Relaxed structures: CoSi2 on GaP(110)

The contact is strained to fit the semiconductor's face, in one or more orientations, and the learned potential PET-MAD chose the terminations. DFT then relaxed each cell, with the semiconductor's middle held.

A periodic cell with two interfaces (Co16Ga30P30Si32), relaxed in r2SCAN:
108
Lattice="3.8537 5.45 0 -3.8537 5.45 0 1.9007 2.6891 43.5508" pbc="T T T"
Ga -1.927 2.725 0
Ga 1.927 2.725 0
P 0 4.088 0
P 0 9.537 0
Ga 0 5.45 1.927
Ga 3.854 5.45 1.927
P -1.927 6.812 1.927
P 1.927 6.812 1.927
Ga 1.927 2.725 3.854
P 0 4.088 3.854
Ga 1.927 8.175 3.854
P 0 9.537 3.854
Ga -0.003 5.445 5.774
P -1.93 6.809 5.775
P 1.924 6.809 5.775
Ga -0.003 10.895 5.774
P -0.007 4.077 7.691
Ga -1.933 8.164 7.702
Ga 1.921 8.164 7.702
P -0.007 9.527 7.691
Ga -0.017 5.438 9.603
Ga 3.836 5.438 9.603
P -1.947 6.785 9.614
P 1.907 6.785 9.614
P -0.011 4.061 11.495
Ga -1.925 8.129 11.537
Ga 1.929 8.129 11.537
P -0.011 9.511 11.495
Ga -0.548 4.917 13.605
Ga 3.306 4.917 13.605
P -1.4 7.111 13.62
P 2.454 7.111 13.62
Co -0.787 3.15 15.262
Co -0.787 8.6 15.262
Si 1.079 1.859 15.377
Si 1.139 4.392 15.407
Si 1.079 7.309 15.377
Si 1.139 9.842 15.407
Co 1.09 5.867 17.108
Co 1.09 11.317 17.108
Si -0.817 4.515 17.171
Si 3.037 4.515 17.171
Si -0.855 7.205 17.165
Si 2.998 7.205 17.165
Si 1.096 1.804 18.995
Si 1.088 4.467 18.994
Si 1.096 7.254 18.995
Co -0.835 8.579 19.001
Co 3.018 8.579 19.001
Si 1.088 9.917 18.994
Si -0.83 4.534 20.84
Si 3.024 4.534 20.84
Co 1.098 5.858 20.838
Si -0.829 7.176 20.835
Si 3.025 7.176 20.835
Co 1.098 11.308 20.838
Si 1.095 1.806 22.689
Si 1.096 4.449 22.687
Si 1.095 7.256 22.689
Co -0.83 8.581 22.688
Co 3.023 8.581 22.688
Si 1.096 9.899 22.687
Si -0.836 4.521 24.536
Si 3.018 4.521 24.536
Co 1.087 5.847 24.527
Si -0.843 7.186 24.53
Si 3.01 7.186 24.53
Co 1.087 11.297 24.527
Si 1.103 1.778 26.362
Si 1.065 4.471 26.365
Si 1.103 7.228 26.362
Co -0.844 8.58 26.423
Co 3.01 8.58 26.423
Si 1.065 9.921 26.365
Si -0.796 7.104 28.126
Si 3.057 7.104 28.126
Si 2.999 4.569 28.157
Si 2.999 10.019 28.157
Co 1.131 5.861 28.272
Co 1.131 11.311 28.272
Ga 1.369 2.174 29.933
P 0.518 4.37 29.915
Ga 1.369 7.624 29.933
P 0.518 9.82 29.915
Ga -0.009 5.382 32.003
P -1.949 6.765 32.044
P 1.905 6.765 32.044
Ga -0.009 10.832 32.003
Ga 1.896 2.687 33.941
Ga 1.896 8.137 33.941
P -0.033 9.485 33.927
P 3.82 9.485 33.927
Ga -0.023 5.409 35.844
Ga -0.023 10.859 35.844
P 1.903 6.774 35.855
P 1.903 12.224 35.855
Ga -1.95 8.137 37.776
Ga 1.904 8.137 37.776
P -0.023 9.502 37.772
P 3.831 9.502 37.772
Ga -0.026 5.414 39.697
Ga 3.828 5.414 39.697
P 1.901 6.777 39.697
P 1.901 12.227 39.697
Ga 1.901 2.689 41.624
Ga 1.901 8.139 41.624
P -0.026 9.502 41.624
P 3.828 9.502 41.624

A periodic cell with two interfaces (Co39Ga56P56Si60), relaxed in r2SCAN:
211
Lattice="7.7075 0 0 0 10.9 0 3.8363 -4.4688 41.6019" pbc="T T T"
Ga 1.927 2.725 0
Ga 5.781 2.725 0
P 0 4.088 0
P 3.854 4.088 0
Ga 1.927 8.175 0
Ga 5.781 8.175 0
P 0 9.537 0
P 3.854 9.537 0
Ga 3.854 0 1.927
Ga 7.707 0 1.927
P 1.927 1.363 1.927
P 5.781 1.363 1.927
Ga 3.854 5.45 1.927
Ga 7.707 5.45 1.927
P 1.927 6.812 1.927
P 5.781 6.812 1.927
Ga 1.927 2.725 3.854
Ga 5.781 2.725 3.854
P 3.854 4.087 3.854
P 7.707 4.087 3.854
Ga 1.927 8.175 3.854
Ga 5.781 8.175 3.854
P 3.854 9.537 3.854
P 7.707 9.537 3.854
Ga 3.851 0.004 5.787
Ga 7.705 0.009 5.785
P 1.925 1.36 5.78
P 5.776 1.36 5.78
Ga 3.851 5.45 5.767
Ga 7.705 5.446 5.773
P 1.923 6.817 5.784
P 5.779 6.817 5.784
Ga 1.924 2.683 7.735
Ga 5.774 2.683 7.735
P 7.703 4.049 7.674
P 3.849 4.057 7.667
Ga 1.917 8.229 7.681
Ga 5.781 8.229 7.681
P 3.849 9.569 7.733
P 7.702 9.581 7.736
Ga 3.847 5.547 9.471
Ga 7.701 5.512 9.5
P 1.909 6.851 9.572
P 5.785 6.851 9.572
Ga 3.847 -0.062 9.749
P 1.924 1.31 9.696
P 5.771 1.31 9.696
Ga 7.701 -0.056 9.761
P 3.847 4.204 11.337
Ga 1.932 2.869 11.441
Ga 5.761 2.868 11.441
P 7.7 4.171 11.384
Ga 1.912 8.082 11.59
Ga 5.781 8.082 11.59
P 3.847 9.443 11.687
P 7.701 9.474 11.724
Ga 3.845 5.354 13.361
Ga 7.699 5.256 13.456
P 1.904 6.743 13.682
P 5.787 6.743 13.682
P 2.037 2.525 13.771
P 5.653 2.525 13.771
Ga 3.845 -0.875 14.05
Ga 7.697 -0.663 14.049
Co 1.951 4.538 14.876
Co 5.739 4.537 14.876
Co 1.973 0.765 15.035
Co 5.716 0.763 15.035
Co 3.845 2.697 15.034
Co 1.936 8.475 15.091
Co 5.753 8.475 15.091
Si 7.699 4.633 16.188
Si 7.699 0.894 16.29
Si 1.835 2.735 16.306
Si 5.855 2.735 16.306
Si 3.845 4.694 16.26
Si 1.924 6.5 16.312
Si 5.768 6.5 16.312
Si 3.845 8.335 16.349
Si 7.699 8.362 16.302
Si 3.845 0.834 16.413
Si 1.929 -0.827 16.664
Si 5.762 -0.827 16.664
Co 3.845 2.792 17.572
Co 7.699 2.789 17.582
Co 3.846 6.475 17.625
Co 7.7 6.471 17.57
Co 3.845 -0.837 17.927
Co 7.699 -0.802 17.864
Si 1.925 2.808 18.897
Si 5.765 2.808 18.897
Si 1.906 6.452 18.934
Si 5.785 6.451 18.934
Si 3.846 4.613 18.967
Si 7.699 4.621 18.951
Si 7.699 1.067 19.149
Si 7.699 8.219 19.129
Si 1.901 -0.799 19.173
Si 5.789 -0.799 19.173
Si 3.845 1.067 19.153
Si 3.846 8.2 19.167
Co 1.916 4.593 20.283
Co 5.775 4.593 20.284
Co 1.92 1.116 20.451
Co 5.771 1.116 20.451
Co 1.914 8.201 20.452
Co 5.778 8.2 20.452
Si 3.846 4.602 21.519
Si 7.7 4.603 21.519
Si 5.771 -0.79 21.763
Si 9.627 -0.79 21.763
Si 3.845 1.094 21.758
Si 7.699 1.097 21.753
Si 5.774 6.366 21.757
Si 9.625 6.367 21.757
Si 3.846 8.222 21.755
Si 7.699 8.222 21.753
Si 5.774 2.89 21.858
Si 9.625 2.89 21.858
Co 3.846 -0.768 23.076
Co 7.7 -0.763 23.073
Co 3.846 6.249 23.072
Co 7.7 6.252 23.072
Co 3.846 2.992 23.163
Co 7.7 2.993 23.164
Si 3.846 8.217 24.329
Si 7.7 8.22 24.328
Si 5.774 -0.747 24.358
Si 9.625 -0.747 24.358
Si 5.772 6.372 24.355
Si 9.627 6.372 24.355
Si 3.845 1.064 24.459
Si 7.699 1.066 24.46
Si 5.773 2.9 24.495
Si 9.626 2.9 24.495
Si 3.846 4.66 24.722
Si 7.7 4.662 24.723
Co 5.773 -2.662 25.595
Co 9.627 -2.662 25.595
Co 5.772 1.045 25.855
Co 9.626 1.045 25.855
Co 5.773 4.7 25.981
Co 9.627 4.7 25.981
Si 3.846 -2.624 26.84
Si 7.7 -2.625 26.84
Si 5.773 -0.938 27.055
Si 9.627 -0.938 27.055
Si 3.846 0.982 27.081
Si 7.699 0.982 27.081
Si 5.773 6.571 27.24
Si 9.626 6.571 27.24
Si 5.772 2.897 27.294
Si 9.627 2.897 27.294
Si 3.846 4.732 27.277
Si 7.7 4.731 27.277
Co 3.846 -0.982 28.41
Co 7.7 -0.982 28.41
Co 5.772 0.883 28.479
Co 9.626 0.882 28.479
Co 3.846 6.729 28.461
Co 7.699 6.728 28.46
Co 3.846 2.722 28.624
Co 7.7 2.721 28.622
Ga 5.774 -2.527 29.443
Ga 9.623 -2.527 29.443
P 3.846 0.719 29.761
P 7.699 0.719 29.761
P 3.844 4.993 29.881
P 7.698 4.995 29.883
Ga 5.772 3.572 30.131
Ga 9.625 3.572 30.131
P 5.771 -3.16 31.812
P 9.624 -3.16 31.812
Ga 3.844 6.367 31.947
Ga 7.698 6.367 31.949
Ga 3.844 1.105 32.078
Ga 7.698 1.104 32.078
P 5.771 2.429 32.161
P 9.625 2.429 32.161
Ga 5.769 -1.797 33.781
Ga 9.623 -1.797 33.781
P 3.842 -0.431 33.841
P 7.696 -0.431 33.841
Ga 5.769 3.789 34.025
Ga 9.622 3.789 34.025
P 3.842 5.116 33.952
P 7.696 5.116 33.954
P 5.766 -3.072 35.796
P 9.62 -3.072 35.796
Ga 3.84 0.945 35.796
Ga 7.693 0.945 35.796
P 5.766 2.316 35.847
P 9.62 2.316 35.847
Ga 3.84 6.482 35.851
Ga 7.693 6.482 35.852
Ga 5.763 -1.744 37.748
Ga 9.617 -1.744 37.748
P 3.836 -0.381 37.748
P 7.69 -0.381 37.748
Ga 5.763 3.706 37.748
Ga 9.617 3.706 37.748
P 3.836 5.069 37.748
P 7.69 5.069 37.748
P 5.763 -3.106 39.675
P 9.617 -3.106 39.675
Ga 3.836 0.981 39.675
Ga 7.69 0.981 39.675
P 5.763 2.344 39.675
P 9.617 2.344 39.675
Ga 3.836 6.431 39.675
Ga 7.69 6.431 39.675

A periodic cell with two interfaces (Co25Ga45P45Si48), relaxed in r2SCAN:
163
Lattice="3.8537 5.45 0 -7.7075 5.45 0 3.2471 -0.9638 44.0092" pbc="T T T"
Ga -1.927 2.725 0
Ga 1.927 2.725 0
P -3.854 4.088 0
P 0 4.088 0
Ga -1.927 8.175 0
P -3.854 9.537 0
Ga -3.854 5.45 1.927
Ga 0 5.45 1.927
Ga 3.854 5.45 1.927
P -5.781 6.812 1.927
P -1.927 6.812 1.927
P 1.927 6.813 1.927
Ga -1.927 2.725 3.854
Ga 1.927 2.725 3.854
P -3.854 4.088 3.854
P 0 4.088 3.854
Ga -1.927 8.175 3.854
P -3.854 9.537 3.854
Ga -3.861 5.446 5.78
Ga -0.004 5.45 5.773
Ga 3.846 5.45 5.767
P -5.786 6.809 5.775
P -1.932 6.811 5.779
P 1.922 6.815 5.775
Ga -1.934 2.729 7.698
Ga 1.916 2.717 7.701
P -3.865 4.085 7.707
P -0.003 4.086 7.69
Ga -1.94 8.171 7.706
P -3.866 9.531 7.678
Ga -3.871 5.445 9.634
Ga 0.003 5.453 9.605
Ga 3.83 5.461 9.576
P -5.801 6.8 9.627
P -1.932 6.792 9.624
P 1.917 6.829 9.623
P 3.839 4.023 11.426
Ga 1.871 2.738 11.533
P -0.019 4.122 11.529
Ga -1.961 8.153 11.54
Ga -1.925 2.743 11.555
P -3.873 4.07 11.557
Ga 3.712 5.157 13.426
Ga 0.084 5.481 13.45
P 1.888 1.45 13.539
Ga -3.923 5.429 13.457
P 2.025 6.85 13.471
P -1.835 6.881 13.545
Si -2.129 8.239 15.429
Co -1.448 2.298 15.507
Co -2.764 5.952 15.518
Si -4.579 7.494 15.532
Si 0.486 1.053 15.619
Si -3.186 3.718 15.619
Co 3.825 4.261 15.617
Si -0.749 4.545 15.586
Co -5.208 5 15.611
Si 1.972 5.511 15.777
Co 1.867 1.41 17.337
Si -1.366 6.401 17.334
Co -0.763 8.681 17.307
Si -0.08 2.8 17.363
Si 2.483 3.673 17.445
Co 0.555 5.043 17.421
Si 1.147 7.328 17.417
Si -3.904 5.535 17.451
Si -2.681 10.046 17.528
Si 0.531 0.975 19.237
Co -1.365 2.343 19.222
Si -3.283 3.68 19.22
Co -2.634 5.966 19.235
Si -2.03 8.224 19.235
Co 3.748 4.134 19.317
Si -0.778 4.602 19.265
Si 1.881 5.521 19.267
Si -4.559 7.322 19.253
Co 1.834 1.419 21.078
Si -0.075 2.781 21.106
Si 2.422 3.688 21.127
Si 5.104 4.597 21.102
Co 0.55 5.066 21.082
Si -3.956 5.527 21.087
Si -1.354 6.419 21.109
Si 1.186 7.332 21.09
Co -0.716 8.688 21.062
Si 0.533 0.983 22.948
Si 3.14 1.869 22.936
Si -3.266 3.687 22.916
Co 3.771 4.158 22.932
Si -0.749 4.611 22.943
Co -2.662 5.964 22.947
Si -2.038 8.242 22.922
Co -1.375 2.327 22.967
Si 1.85 5.508 22.956
Co 1.836 1.442 24.798
Si -0.091 2.774 24.829
Si 2.433 3.7 24.758
Si 5.081 4.609 24.768
Co 0.548 5.046 24.813
Si -3.979 5.512 24.785
Si -1.325 6.42 24.771
Si 1.189 7.323 24.826
Co -0.715 8.688 24.753
Si 0.529 0.96 26.617
Si -3.266 3.705 26.59
Co 3.739 4.155 26.605
Co -2.646 5.975 26.632
Si -2.041 8.212 26.58
Si 3.126 1.895 26.655
Si -0.743 4.602 26.671
Si 1.814 5.499 26.7
Co -1.38 2.309 26.758
Si 5.139 4.569 28.296
Si -3.998 5.507 28.326
Si 0.016 2.811 28.44
Si 2.469 3.612 28.428
Co -0.745 8.732 28.388
Co 1.805 1.374 28.506
Co 0.505 5.032 28.538
Si -1.366 6.518 28.456
Si 1.062 7.351 28.52
P 1.459 5.996 30.424
P 1.472 0.457 30.529
Ga -0.631 4.435 30.522
P -2.529 5.868 30.461
Ga -4.54 4.209 30.551
Ga 3.351 4.559 30.57
Ga -2.557 7.216 32.421
Ga 1.334 1.8 32.454
P -0.602 3.126 32.464
P 3.258 3.161 32.463
Ga 1.306 7.209 32.462
P -0.604 8.524 32.56
P 1.331 0.422 34.379
Ga -4.465 4.5 34.419
Ga -0.609 4.501 34.382
Ga 3.272 4.492 34.395
P 1.337 5.837 34.375
P -2.541 5.852 34.36
Ga 1.326 1.772 36.306
P -0.604 3.131 36.302
P 3.257 3.129 36.315
Ga -2.532 7.209 36.295
Ga 1.323 7.213 36.297
P -0.606 8.573 36.323
P 1.324 0.405 38.231
Ga -4.459 4.488 38.238
Ga -0.607 4.487 38.23
Ga 3.251 4.49 38.235
P -2.532 5.85 38.227
P 1.322 5.852 38.226
Ga 1.32 1.761 40.155
P -0.607 3.124 40.155
P 3.247 3.124 40.155
Ga -2.534 7.211 40.155
Ga 1.32 7.211 40.155
P -0.607 8.574 40.155
P 1.32 0.399 42.082
Ga -4.46 4.486 42.082
Ga -0.607 4.486 42.082
Ga 3.247 4.486 42.082
P -2.534 5.849 42.082
P 1.32 5.849 42.082

A periodic cell with two interfaces (Co38Ga56P56Si60), relaxed in r2SCAN:
210
Lattice="0 5.45 0 -15.4149 0 0 6.9914 -2.6889 41.3932" pbc="T T T"
Ga -13.488 2.725 0
Ga -9.634 2.725 0
Ga -5.781 2.725 0
Ga -1.927 2.725 0
P -11.561 4.088 0
P -7.707 4.088 0
P -3.854 4.088 0
P 0 4.088 0
Ga -11.561 0 1.927
Ga -7.708 0 1.927
Ga -3.854 0 1.927
Ga 0 0 1.927
P -13.488 1.362 1.927
P -9.634 1.362 1.927
P -5.781 1.362 1.927
P -1.927 1.362 1.927
Ga -13.488 2.725 3.854
Ga -9.634 2.725 3.854
Ga -5.781 2.725 3.854
Ga -1.927 2.725 3.854
P -11.561 4.088 3.854
P -7.708 4.088 3.854
P -3.854 4.088 3.854
P 0 4.088 3.854
Ga -11.566 0.007 5.773
Ga -7.698 -0.009 5.784
Ga -3.856 0.001 5.791
Ga -0.012 0.004 5.767
P -13.499 1.362 5.779
P -9.63 1.353 5.765
P -5.777 1.365 5.792
P -1.934 1.375 5.798
Ga -13.489 2.737 7.697
Ga -9.642 2.716 7.681
Ga -5.765 2.708 7.739
Ga -1.948 2.753 7.728
P -11.57 4.078 7.683
P -7.697 4.059 7.704
P -3.862 4.114 7.745
P -0.008 4.104 7.691
Ga -0.006 0.119 9.534
P -9.667 1.263 9.536
Ga -11.597 -0.064 9.635
Ga -7.706 -0.011 9.614
P -13.466 1.398 9.639
Ga -3.844 0 9.708
P -5.779 1.349 9.686
P -1.948 1.428 9.686
Ga -9.605 2.553 11.445
P 0.032 4.282 11.437
Ga 1.861 2.817 11.533
P -7.757 3.997 11.468
Ga -5.806 2.698 11.637
Ga -1.815 2.854 11.587
P -11.517 4.004 11.561
P -3.856 4.087 11.671
Ga -11.178 -0.253 13.602
Ga 0.087 -0.235 13.602
P -9.412 1.493 13.571
Ga -8.556 4.536 13.591
Ga -4.072 -0.056 13.666
P -5.821 1.562 13.712
P -1.109 1.94 13.716
P 1.33 1.907 13.698
Co -7.541 0.742 14.87
Co -10.064 3.177 14.917
Co -4.963 3.218 14.939
Co -2.178 0.537 14.981
Co 2.44 0.49 14.955
Co 0.153 3.319 14.975
Si -11.425 -0.842 16.172
Si -8.826 -0.782 16.202
Si -6.258 -0.756 16.172
Si -3.663 -0.784 16.206
Si -11.478 1.844 16.18
Si -3.624 1.875 16.232
Si -8.848 1.893 16.294
Si -6.225 1.939 16.281
Si -1.1 1.992 16.34
Si 1.421 1.984 16.327
Si -1.12 -0.862 16.354
Si 1.426 -0.884 16.364
Co -10.148 0.531 17.538
Co -7.55 3.305 17.515
Co -4.958 0.562 17.56
Co 0.164 0.569 17.604
Co -2.438 3.272 17.618
Co 2.758 3.256 17.61
Si -11.396 -0.81 18.927
Si -8.838 -0.809 18.891
Si -6.267 -0.793 18.883
Si -3.7 -0.787 18.932
Si -11.382 1.89 18.92
Si -8.837 1.915 18.889
Si -6.273 1.921 18.899
Si -3.709 1.904 18.936
Si -1.131 -0.806 18.959
Si 1.465 -0.81 18.956
Si -1.132 1.928 18.963
Si 1.465 1.915 18.966
Co -7.558 0.551 20.228
Co -10.097 3.276 20.247
Co -5.007 3.289 20.238
Co -2.413 0.563 20.279
Co 2.755 0.553 20.277
Co 0.172 3.283 20.271
Si -11.381 -0.822 21.601
Si -8.835 -0.798 21.591
Si -6.286 -0.804 21.579
Si -3.71 -0.81 21.581
Si -1.115 -0.803 21.596
Si 1.467 -0.814 21.607
Si -11.386 1.931 21.603
Si -8.83 1.913 21.583
Si -6.285 1.924 21.57
Si -3.712 1.93 21.581
Si -1.11 1.917 21.6
Si 1.465 1.922 21.607
Co -10.112 0.561 22.937
Co -5.008 0.565 22.912
Co 0.192 0.552 22.939
Co -7.561 3.283 22.925
Co -2.412 3.284 22.916
Co 2.75 3.277 22.954
Si -3.725 -0.817 24.21
Si -1.096 -0.836 24.231
Si -3.715 1.929 24.212
Si -1.106 1.929 24.223
Si -8.833 -0.807 24.274
Si -6.29 -0.789 24.258
Si 1.46 -0.821 24.29
Si 4.026 -0.801 24.282
Si -8.849 1.941 24.271
Si -6.287 1.917 24.255
Si 1.464 1.913 24.289
Si 4.03 1.919 24.296
Co -2.41 0.522 25.521
Co 2.745 0.543 25.647
Co -7.584 0.565 25.625
Co -5 3.287 25.588
Co 0.17 3.269 25.628
Co -10.107 3.321 25.666
Si -3.655 1.905 26.79
Si -1.191 1.901 26.809
Si -3.659 -0.8 26.862
Si -1.194 -0.83 26.88
Si -6.297 -0.719 26.945
Si -6.271 1.846 26.907
Si -8.831 1.944 26.95
Si 4.022 1.935 26.927
Si 1.485 -0.779 26.984
Si 4.03 -0.804 27.034
Si 1.435 1.8 26.98
Si -8.856 -0.765 27.064
Co -4.961 3.265 28.109
Co 0.109 3.237 28.162
Co -0.081 0.541 28.295
Co -4.818 0.581 28.251
Co -7.511 3.218 28.269
Co -2.441 3.201 28.324
Co 2.741 3.166 28.312
Co -10.138 0.743 28.372
P -8.417 1.606 29.506
Ga -6.67 -0.158 29.603
Ga -2.527 -0.105 29.592
P -1.014 2.03 29.643
P -3.965 2.053 29.641
Ga 4.173 -0.874 29.666
Ga 1.536 -0.535 29.698
P 3.306 1.473 29.68
Ga -8.432 2.725 31.627
P -6.51 -1.299 31.694
P 5.012 -1.438 31.78
P -2.594 -1.103 31.802
Ga 3.17 2.544 31.835
Ga -4.473 2.925 31.785
Ga -0.764 2.858 31.849
P 1.274 -1.438 31.853
Ga -6.5 0.056 33.636
P -8.431 1.397 33.613
Ga 1.202 -0.007 33.714
Ga 5.081 -0.004 33.665
P -0.695 1.421 33.71
P -4.585 1.469 33.658
Ga -2.648 0.143 33.751
P 3.139 1.296 33.775
P -6.504 -1.299 35.589
P -2.65 -1.312 35.613
P 1.212 -1.342 35.643
P 5.086 -1.344 35.609
Ga -8.41 2.742 35.58
Ga -4.588 2.786 35.615
Ga -0.715 2.775 35.63
Ga 3.15 2.76 35.621
Ga -6.497 0.036 37.54
Ga -2.643 0.036 37.54
Ga 1.211 0.036 37.54
Ga 5.064 0.036 37.54
P -8.424 1.399 37.54
P -4.57 1.399 37.54
P -0.716 1.399 37.54
P 3.138 1.399 37.54
P -6.497 -1.326 39.466
P -2.643 -1.326 39.466
P 1.211 -1.326 39.466
P 5.064 -1.326 39.466
Ga -8.424 2.761 39.466
Ga -4.57 2.761 39.466
Ga -0.716 2.761 39.466
Ga 3.138 2.761 39.466
